Relaxed surfaces of BaSr3In6Ga2Ge15 (R3)

Miller indices refer to the conventional cell with roughly a = 15.8 Å, c = 19.3 Å. A slab's termination, or an adsorbate's site, needn't be the most stable one. Unless it was free, the lattice is the bulk crystal's, which may come from another functional.

A (3-2-12) slab (6 Ba, 12 Ga, 90 Ge, 36 In and 18 Sr atoms), relaxed in r2SCAN with the first 58 atoms held:
162
Lattice="15.7682 0 0 0.0529 19.3658 0 0 0 29.1324" pbc="T T F"
Sr 13.294 8.584 12.108
Sr 3.398 4.252 12.517
Ga 10.217 6.936 12.529
Ge 5.348 16.686 12.462
Ge 11.638 4.872 12.696
Ba 7.844 0.016 12.784
Ba 7.87 9.699 12.784
Ge 7.846 13.157 12.837
In 3.813 14.548 12.839
Ge 7.891 3.664 12.931
In 7.838 15.788 12.916
Ge 7.896 6.131 12.968
Sr 12.504 15.061 13.007
Ge 10.255 2.786 13.082
Ge 5.471 12.421 13.056
Sr 2.489 10.692 13.593
Ga 11.223 10.862 13.567
In 4.394 1.163 13.712
Ge 13.667 11.393 13.805
Ge 1.775 1.719 13.879
Ge 0.117 5.296 13.895
Ge 0.807 7.676 13.922
Ge 14.803 17.347 14.04
Ge 15.793 15.057 14.069
Ge 5.044 8.499 14.374
Ge 10.773 8.51 14.469
Ge 4.978 18.03 14.511
Ga 10.779 18.201 14.457
Ge 6.295 2.848 14.642
Ge 9.438 12.344 14.591
Sr 13.733 1.249 14.72
In 13.345 5.218 14.737
Ge 2.337 14.847 15.009
Ge 10.378 1.263 15.07
Ge 7.008 7.117 15.087
In 14.822 9.356 15.114
In 1.022 18.854 15.055
Ge 8.797 16.815 15.192
In 5.519 10.965 15.321
Ge 1.42 3.724 15.382
Sr 9.976 5.315 15.516
In 14.285 13.345 15.482
In 2.91 7.549 15.588
Ge 12.772 7.691 15.629
Ge 2.972 17.175 15.665
Ge 12.846 17.354 15.657
In 7.925 1.322 16.135
Ga 8.811 8.579 16.11
Ge 8.038 10.951 16.126
In 9.787 14.492 16.088
Ge 6.914 18.183 16.126
In 5.857 4.992 16.152
Ge 3.205 5.063 16.528
Ge 12.415 14.997 16.495
Sr 5.41 15.046 16.67
Ge 13.179 3.783 17.024
Sr 11.282 10.715 17.079
Ga 2.333 13.399 17.091
Ge 13.282 10.558 7.594
Ge 0.259 6.483 7.858
Ge 3.839 17.506 8.044
Ge 15.473 19.146 8.084
Ba 15.708 3.239 8.291
In 12.065 8.31 8.435
Ba 15.568 12.914 8.428
Ga 2.19 19.34 8.361
In 15.378 9.005 8.529
Sr 4.865 8.337 8.71
Ge 2.17 15.879 8.766
Sr 12.243 18.323 8.851
Ge 5.823 5.056 9.009
Ge 9.341 14.827 9.072
Ge 13.844 6.564 9.18
Ge 0.067 16.972 9.195
Ge 7.87 8.577 9.302
Ge 6.795 10.903 9.26
Ge 8.775 1.307 9.437
Ga 3.535 4.359 9.373
In 11.797 13.992 9.406
Ge 12.852 2.07 9.451
Ge 8.143 18.43 9.573
Ge 2.83 1.942 9.841
Ge 12.788 11.494 9.866
Sr 9.842 4.387 10.045
Ge 1.556 5.809 9.991
In 5.532 18.06 10.038
Sr 5.978 14.128 10.121
Ge 13.963 15.597 10.054
Ga 2.755 11.728 10.33
Ge 14.81 0.721 10.408
In 6.699 2.902 10.38
Ge 10.137 8.35 10.359
In 8.855 12.406 10.399
Ge 2.471 14.161 10.505
In 13.372 4.426 10.723
Ge 0.806 10.278 10.67
Ge 9.44 16.696 10.827
Ge 4.813 1.136 11.044
In 6.399 6.838 10.956
In 10.925 1.183 11.05
Ge 10.791 10.678 11.09
Ge 4.974 10.873 11.088
Ga 0.936 2.05 11.513
In 1.889 7.947 11.506
Ge 14.693 11.732 11.531
Sr 2.429 18.095 11.523
Ge 0.151 4.416 11.571
In 15.765 14.227 11.573
In 13.935 17.881 11.634
Ge 4.498 8.534 11.955
Ge 11.229 18.028 11.998
Sr 4.276 2.046 17.12
Ge 3.681 11.275 17.196
Ba 15.798 16.157 17.211
Ba 15.698 6.414 17.262
In 11.531 1.655 17.388
In 15.736 2.853 17.41
Ge 15.718 0.206 17.457
Ge 15.741 10.094 17.507
Ge 15.726 12.6 17.558
Ge 13.389 18.88 17.623
Ge 2.333 9.166 17.688
Sr 10.342 17.645 17.872
Sr 5.723 7.632 18.239
Ga 3.348 17.313 18.206
In 12.312 7.643 18.318
Ge 8.347 14.223 18.397
Ge 9.631 8.187 18.51
Ge 7.945 11.749 18.468
Ge 5.837 17.778 18.472
Ge 8.047 2.232 18.635
Ge 6.877 4.477 18.669
Ge 12.738 14.911 18.995
Ge 10.814 4.147 19.066
Ge 13.032 5.223 19.141
Ga 2.83 5.382 19.07
Ge 2.918 14.91 19.081
In 5.376 12.045 19.211
Ge 14.393 9.117 19.339
Ge 1.484 18.686 19.309
Ge 0.826 3.937 19.706
Ge 9.51 10.316 19.719
Ge 14.758 13.504 19.691
In 6.303 0.653 19.818
Ge 10.264 1.781 19.767
Ge 2.856 7.901 19.848
In 13.688 17.309 19.837
Ge 4.803 4.082 19.903
In 8.954 5.87 19.89
Sr 1.877 11.576 19.86
In 10.5 13.688 19.894
In 6.377 15.445 19.886
Sr 13.638 2.172 19.98
Ga 0.739 15.251 20.347
In 2.075 1.695 20.366
In 13.361 11.267 20.377
In 0.313 7.376 20.64
Ge 4.393 13.931 20.9
Ge 14.766 5.017 21.022
Ge 4.53 2.053 21.128
Ge 0.214 17.518 21.156
Ge 10.884 11.49 21.308

A (12-32) slab (6 Ba, 12 Ga, 90 Ge, 36 In and 18 Sr atoms), relaxed in r2SCAN with the first 57 atoms held:
162
Lattice="15.7682 0 0 -0.0529 19.3658 0 0 0 29.1569" pbc="T T F"
Sr 11.229 14.054 12.13
Ge 4.478 8.475 12.462
Sr 13.242 8.657 12.474
In 13.688 17.726 12.651
Ge 11.036 18.105 12.71
In 1.85 7.923 12.802
In 14.769 11.747 12.753
Ge 15.723 14.247 12.823
In 0.97 1.947 12.907
Ge 15.677 4.412 12.971
Ga 10.726 1.165 13.322
Ge 4.991 10.764 13.313
Ge 10.72 10.856 13.334
Ge 4.925 1.158 13.502
Ge 9.251 16.577 13.587
Ge 13.303 4.372 13.737
In 6.348 6.967 13.679
Ge 2.318 14.095 13.701
Ga 8.758 12.426 13.819
Ge 6.861 2.732 13.898
Ge 0.754 10.061 13.937
Ge 14.75 0.486 13.987
Ge 5.242 18.143 14.082
Ga 10.164 8.501 14.167
Ge 14.126 15.586 14.165
Ge 1.501 5.793 14.324
Ge 12.794 2.012 14.523
Ge 12.719 11.675 14.495
In 2.857 11.589 14.614
Ge 2.92 1.96 14.694
Ge 8.744 1.393 14.875
Ge 6.955 10.973 14.853
Ge 5.73 4.733 14.957
Ge 9.606 14.489 14.974
Ge 7.843 8.645 15.073
In 7.732 18.271 15.08
Ga 3.286 4.331 15.378
In 12.225 14.145 15.441
Sr 10.32 4.299 15.547
Sr 5.796 15.124 15.698
Ge 2.441 15.459 15.802
Sr 12.398 18.113 15.796
In 13.35 6.019 15.868
In -0.012 16.482 16.102
Ba 15.701 3.204 16.211
Ge 0.101 6.773 16.15
Ge 11.585 7.968 16.169
Ge 0.064 9.239 16.17
Ba 15.675 12.887 16.211
In 3.707 17.783 16.222
Ge 15.687 19.112 16.155
In 13.292 10.006 16.526
Ge 2.284 0.561 16.667
Sr 3.345 7.592 16.692
Sr 9.924 10.773 16.695
Ge 12.362 2.012 17.024
Sr 5.357 2.194 17.036
Ge 12.74 14.909 7.52
Ge 7.61 11.511 8.008
In 8.67 9.065 8.316
Ge 3.017 17.154 8.308
In 7.262 18.198 8.341
Ge 8.444 1.205 8.505
In 10.39 14.345 8.549
In 5.982 4.866 8.752
Ge 3.38 5.055 8.929
Ge 5.287 10.973 8.939
Ge 12.911 16.806 8.989
Sr 5.987 14.758 9.069
Ge 14.631 9.164 9.18
In 14.143 13.48 9.207
Ge 10.704 1.384 9.315
Ge 13.056 5.065 9.279
Ge 6.98 7.213 9.35
Ga 2.874 7.373 9.379
Ge 8.869 16.343 9.364
Ge 6.556 2.434 9.49
Ge 12.905 7.452 9.482
Ga 1.292 18.49 9.497
Ge 1.572 3.719 9.568
Ge 4.956 17.955 9.669
Ge 9.38 12.228 9.788
Ge 4.981 8.599 9.937
Ge 10.751 8.502 10.024
Ga 2.428 15.448 9.955
In 10.8 18.095 9.986
Ge 0.673 7.888 10.336
Ge 14.944 17.353 10.299
Ge 1.868 1.421 10.421
In 15.46 5.42 10.436
Ge 13.674 11.153 10.393
Ge 0.093 15.059 10.508
In 4.506 1.034 10.606
Sr 2.534 10.576 10.772
Ga 11.19 10.804 10.829
Sr 13.58 2.306 10.938
In 5.44 12.372 11.277
Ge 10.309 2.656 11.396
In 7.855 3.668 11.5
Ge 7.795 6.306 11.539
In 11.649 4.992 11.607
Ge 7.981 13.235 11.585
Ge 7.984 15.702 11.598
Ba 7.754 9.736 11.672
Ge 3.8 14.465 11.744
Ba 7.902 0.055 11.784
In 5.409 16.566 11.95
Ge 10.116 7.105 12.028
Sr 4.093 4.21 12.085
Sr 1.547 17.226 13.041
In 5.79 11.233 17.185
In 9.654 1.47 17.348
In 6.833 5.276 17.332
Ge 3.126 11.652 17.285
Ge 7.789 7.797 17.406
In 8.861 14.788 17.462
Ge 7.731 17.245 17.501
Ge 2.883 4.394 17.865
Ge 12.943 4.274 17.962
Ga 2.747 14.084 17.988
Ge 12.787 13.993 18.067
Ge 1.388 10.111 18.2
In 14.382 0.572 18.312
Ge 10.176 7.728 18.319
Ge 5.391 17.181 18.344
Ga 0.915 5.979 18.389
Ge 6.781 13.427 18.43
Ge 14.723 15.598 18.501
Ge 8.507 3.507 18.605
Ga 2.174 1.989 18.713
Ge 6.078 9.027 18.791
Ge 13.099 11.589 18.75
In 10.649 5.109 18.902
Ge 9.176 18.7 18.92
Sr 13.756 7.659 19.122
Ge 4.847 5.13 19.189
Ga 11.127 17.113 19.184
Ge 10.758 14.683 19.301
Ge 4.845 14.901 19.298
Sr 2.303 17.283 19.31
Ge 13.431 17.63 19.29
Ge 14.816 4.613 19.634
In 15.639 11.982 19.587
Ge 0.868 14.464 19.746
Ge 1.449 8.094 19.799
Ge 15.667 2.234 19.973
In 4.073 7.608 19.964
Sr 11.524 1.005 20.158
In 8.167 10.016 20.216
Sr 4.63 11.903 20.165
In 5.78 19.178 20.16
Ge 3.657 1.235 20.618
Ba 7.793 6.249 20.598
In 11.122 11.281 20.559
Ge 7.858 12.574 20.56
In 5.695 2.976 20.735
Ge 10.463 8.594 20.697
Ba 7.859 16.019 20.688
Sr 2.074 4.216 20.867
Ge 8.396 2.787 21.1
Ge 8.342 0.175 21.168
Ge 10.044 13.567 21.462

A (3-1-21) slab (6 Ba, 12 Ga, 90 Ge, 36 In and 18 Sr atoms), relaxed in r2SCAN with the first 68 atoms held:
162
Lattice="11.1685 0 0 0.112 24.9398 0 0 0 30.5965" pbc="T T F"
In 7.699 5.544 12.212
In 11.107 14.972 12.187
Ge 11.23 19.648 12.183
Ge 3.436 5.622 12.307
Ge 9.09 7.819 12.572
Ge 2.214 7.799 12.694
In 7.022 23.901 12.901
Ge 4.332 23.995 12.993
Sr 5.67 2.227 13.095
Sr 2.736 16.658 13.202
Ge 7.676 21.365 13.272
Ge 3.717 21.595 13.295
Sr 0.964 23.684 13.368
Ba 11.177 5.006 13.513
Ge 5.612 19.967 13.473
Sr 10.381 11.101 13.59
Ge 3.591 13.341 13.67
Ge 7.839 13.34 13.688
In 5.74 14.947 13.748
Sr 5.696 7.751 13.967
Ga 7.005 11.014 14.039
Sr 8.575 18.172 13.964
Ge 4.468 11.027 14.053
Ga 2.044 2.263 14.43
Ge 3.453 4.362 14.476
In 9.11 2.261 14.578
Ge 7.686 4.534 14.722
Ge 11.157 20.107 14.671
Ge 11.107 15.388 14.813
Ge 1.313 8.175 14.971
Ge 3.503 0.296 15.088
Ge 7.561 0.221 15.18
In 9.785 8.077 15.159
Ga 9.027 21.244 15.366
In 2.239 21.223 15.504
Ge 9.232 13.984 15.619
In 2.03 13.955 15.698
Ga 5.621 18.845 15.748
In 2.861 10.109 15.937
Ge 8.325 10.165 15.999
Ge 5.498 16.347 15.981
In 0.159 17.796 16.024
Ba 5.668 22.469 16.014
Ge 0.142 2.445 16.087
In 5.52 3.851 16.102
In 2.19 5.959 16.21
Ge 5.549 1.154 16.322
Ge 9.04 5.805 16.363
Ge 9.043 23.52 16.486
Ge 2.288 23.684 16.596
Ge 7.717 19.707 16.937
Ge 9.85 11.939 16.968
Ge 1.184 11.842 17.103
Ge 3.697 19.691 17.092
In 11.032 0.018 17.189
Ge 11.155 4.694 17.184
In 7.737 15.53 17.213
Ge 3.473 15.608 17.309
Ge 9.128 17.805 17.573
Ge 2.251 17.785 17.695
In 6.947 8.947 17.903
Ge 4.257 9.041 17.995
Sr 5.707 12.213 18.096
Sr 2.662 1.704 18.204
Ge 7.601 6.411 18.273
Ge 3.643 6.642 18.296
Sr 0.889 8.73 18.369
Ge 5.537 5.013 18.474
In 6.528 13.392 7.749
Ge 3.85 14.074 7.702
Ge 8.052 11.138 7.862
Ge 3.203 3.292 8.275
Ge 8.123 3.558 8.288
Ge 3.802 11.635 8.35
Sr 5.451 16.922 8.259
Ge 5.821 10.301 8.577
Ba 11.245 20.11 8.786
In 5.608 4.401 8.915
Sr 11.092 2.169 8.957
Sr 11.165 13.038 9.055
Sr 2.779 6.741 9.227
Ga 6.917 1.611 9.32
Ge 3.588 19.458 9.287
Sr 8.435 7.51 9.369
Ge 11.089 10.001 9.422
Ge 7.728 19.663 9.471
Ge 11.098 5.445 9.631
Ge 4.544 1.708 9.708
Ge 1.334 23.127 9.785
Ge 7.593 14.976 9.91
In 8.883 17.306 9.91
Ga 2.392 17.426 9.903
Ge 3.536 15.172 10.082
Ga 8.943 11.11 10.309
Ge 9.17 4.115 10.531
In 2.188 11.072 10.486
Sr 5.547 21.973 10.475
In 10.006 23.232 10.506
In 2.072 3.941 10.689
Ga 5.595 8.838 10.697
In 2.798 0.099 10.852
Ge 8.237 0.274 10.946
Ge 5.48 6.283 10.943
In 0.108 7.847 11.036
Ge 0.16 17.398 11.052
In 5.623 18.669 11.092
Ba 5.639 12.491 11.191
In 2.25 20.959 11.173
Ge 5.686 15.982 11.278
Ge 9.075 20.763 11.303
Ge 8.974 13.493 11.433
Ge 2.236 13.624 11.566
Ge 7.651 9.695 11.945
Ge 9.785 2.009 11.97
Ge 1.124 1.845 12.099
Ge 3.7 9.653 12.093
Ba 11.216 14.969 18.348
Sr 10.511 20.9 18.273
Sr 8.675 3.121 18.683
Ge 3.552 23.299 18.749
Ge 7.864 23.263 18.673
In 5.774 24.873 18.715
Sr 5.74 17.74 18.981
Ga 7.081 20.939 19.111
Ge 4.497 20.963 19.104
Ga 2.031 12.308 19.469
Ge 3.53 14.406 19.544
In 8.996 12.375 19.55
Ge 11.139 5.119 19.665
Ge 10.898 0.524 19.818
Ge 7.569 14.739 19.85
Ge 1.41 18.112 19.971
Ge 3.511 10.298 20.105
Ge 9.337 8.827 20.246
Ge 7.411 10.363 20.223
In 9.875 18.062 20.188
Ga 9.083 6.362 20.316
In 2.213 6.284 20.555
Ge 9.317 23.813 20.571
Ge 5.488 1.552 20.775
Ga 5.496 4.006 20.808
In 2.494 20.339 20.821
In 1.854 23.944 20.814
Ge 11.207 12.614 20.997
Ba 5.682 7.501 21.094
In 5.541 13.476 21.128
Ge 9.451 15.649 21.143
Ge 8.383 20.053 21.113
In 0.04 2.886 21.211
In 1.916 15.822 21.223
Ge 10.154 21.648 21.388
Ge 7.807 4.664 21.627
Ge 2.289 8.728 21.618
In 7.793 0.714 21.839
Ge 3.448 0.844 21.783
In 0.09 10.11 21.773
Ge 5.426 10.86 21.751
Ge 2.558 3.043 21.984
Ge 3.795 5.019 22.392
Ge 1.165 21.937 22.423
Ge 11.113 14.533 22.539
Ge 8.987 2.929 22.642

A (3-1-21) slab (6 Ba, 12 Ga, 90 Ge, 36 In and 18 Sr atoms), relaxed in r2SCAN with the first 68 atoms held:
162
Lattice="11.1685 0 0 0.112 24.9398 0 0 0 30.5965" pbc="T T F"
In 7.699 5.544 12.212
In 11.107 14.972 12.187
Ge 11.23 19.648 12.183
Ge 3.436 5.622 12.307
Ge 9.09 7.819 12.572
Ge 2.214 7.799 12.694
In 7.022 23.901 12.901
Ge 4.332 23.995 12.993
Sr 5.67 2.227 13.095
Sr 2.736 16.658 13.202
Ge 7.676 21.365 13.272
Ge 3.717 21.595 13.295
Sr 0.964 23.684 13.368
Ba 11.177 5.006 13.513
Ge 5.612 19.967 13.473
Sr 10.381 11.101 13.59
Ge 3.591 13.341 13.67
Ge 7.839 13.34 13.688
In 5.74 14.947 13.748
Sr 5.696 7.751 13.967
Ga 7.005 11.014 14.039
Sr 8.575 18.172 13.964
Ge 4.468 11.027 14.053
Ga 2.044 2.263 14.43
Ge 3.453 4.362 14.476
In 9.11 2.261 14.578
Ge 7.686 4.534 14.722
Ge 11.157 20.107 14.671
Ge 11.107 15.388 14.813
Ge 1.313 8.175 14.971
Ge 3.503 0.296 15.088
Ge 7.561 0.221 15.18
In 9.785 8.077 15.159
Ga 9.027 21.244 15.366
In 2.239 21.223 15.504
Ge 9.232 13.984 15.619
In 2.03 13.955 15.698
Ga 5.621 18.845 15.748
In 2.861 10.109 15.937
Ge 8.325 10.165 15.999
Ge 5.498 16.347 15.981
In 0.159 17.796 16.024
Ba 5.668 22.469 16.014
Ge 0.142 2.445 16.087
In 5.52 3.851 16.102
In 2.19 5.959 16.21
Ge 5.549 1.154 16.322
Ge 9.04 5.805 16.363
Ge 9.043 23.52 16.486
Ge 2.288 23.684 16.596
Ge 7.717 19.707 16.937
Ge 9.85 11.939 16.968
Ge 1.184 11.842 17.103
Ge 3.697 19.691 17.092
In 11.032 0.018 17.189
Ge 11.155 4.694 17.184
In 7.737 15.53 17.213
Ge 3.473 15.608 17.309
Ge 9.128 17.805 17.573
Ge 2.251 17.785 17.695
In 6.947 8.947 17.903
Ge 4.257 9.041 17.995
Sr 5.707 12.213 18.096
Sr 2.662 1.704 18.204
Ge 7.601 6.411 18.273
Ge 3.643 6.642 18.296
Sr 0.889 8.73 18.369
Ge 5.537 5.013 18.474
Ge 3.876 14.057 7.69
In 6.549 13.375 7.766
Ge 8.032 11.104 7.879
Ge 3.212 3.296 8.265
Ge 8.125 3.556 8.296
Ge 3.785 11.625 8.348
Sr 5.431 16.918 8.256
Ge 5.787 10.283 8.584
Ba 11.248 20.084 8.785
In 5.615 4.416 8.911
Sr 11.081 2.163 8.952
Sr 11.198 13.071 9.071
Sr 2.784 6.768 9.238
Sr 8.458 7.726 9.337
Ge 3.591 19.445 9.3
Ga 6.924 1.631 9.351
Ge 11.083 10.015 9.435
Ge 7.726 19.665 9.47
Ge 11.09 5.451 9.609
Ge 4.536 1.71 9.688
Ge 1.342 23.121 9.757
Ge 7.602 14.985 9.913
In 8.878 17.312 9.932
Ga 2.385 17.407 9.902
Ge 3.522 15.154 10.065
Ga 8.94 11.128 10.316
Ge 9.176 4.117 10.539
In 2.179 11.065 10.491
Sr 5.55 21.942 10.48
In 10.017 23.221 10.502
In 2.068 3.941 10.685
Ga 5.585 8.835 10.708
In 2.795 0.095 10.847
Ge 8.246 0.262 10.947
Ge 5.483 6.283 10.947
In 0.109 7.841 11.04
Ge 0.162 17.396 11.055
In 5.627 18.656 11.095
Ba 5.636 12.494 11.185
In 2.249 20.96 11.169
Ge 5.677 15.969 11.268
Ge 9.079 20.764 11.305
Ge 8.973 13.498 11.434
Ge 2.231 13.615 11.571
Ge 9.791 2.003 11.972
Ge 7.646 9.697 11.952
Ge 1.125 1.844 12.099
Ge 3.697 9.656 12.097
Sr 10.519 20.893 18.266
Ba 11.217 14.967 18.351
Sr 8.677 3.119 18.675
Ge 3.555 23.3 18.745
Ge 7.865 23.261 18.675
In 5.776 24.869 18.713
Sr 5.728 17.731 18.98
Ga 7.084 20.94 19.105
Ge 4.501 20.967 19.098
Ga 2.038 12.314 19.465
Ge 3.54 14.406 19.537
In 9.004 12.37 19.558
Ge 11.142 5.128 19.665
Ge 10.908 0.523 19.819
Ge 7.577 14.737 19.849
Ge 1.42 18.114 19.975
Ge 3.522 10.316 20.093
Ge 7.42 10.349 20.21
In 9.884 18.057 20.187
Ga 9.083 6.368 20.306
Ge 9.352 8.831 20.338
In 2.235 6.268 20.565
Ge 9.314 23.825 20.572
Ge 5.505 1.555 20.766
Ga 5.521 4.011 20.81
In 2.494 20.353 20.815
In 1.876 23.958 20.822
Ge 11.221 12.605 21.005
Ba 5.687 7.507 21.106
In 5.547 13.487 21.135
Ge 9.454 15.646 21.149
Ge 8.407 20.066 21.095
In 0.048 2.886 21.203
In 1.926 15.819 21.225
Ge 10.168 21.666 21.383
Ge 7.839 4.652 21.632
Ge 2.32 8.738 21.603
Ge 5.434 10.865 21.742
Ge 3.469 0.86 21.796
In 0.111 10.101 21.803
In 7.819 0.743 21.856
Ge 2.576 3.061 22.009
Ge 3.816 5.034 22.421
Ge 1.175 21.95 22.43
Ge 11.122 14.528 22.541
Ge 9.022 2.945 22.708
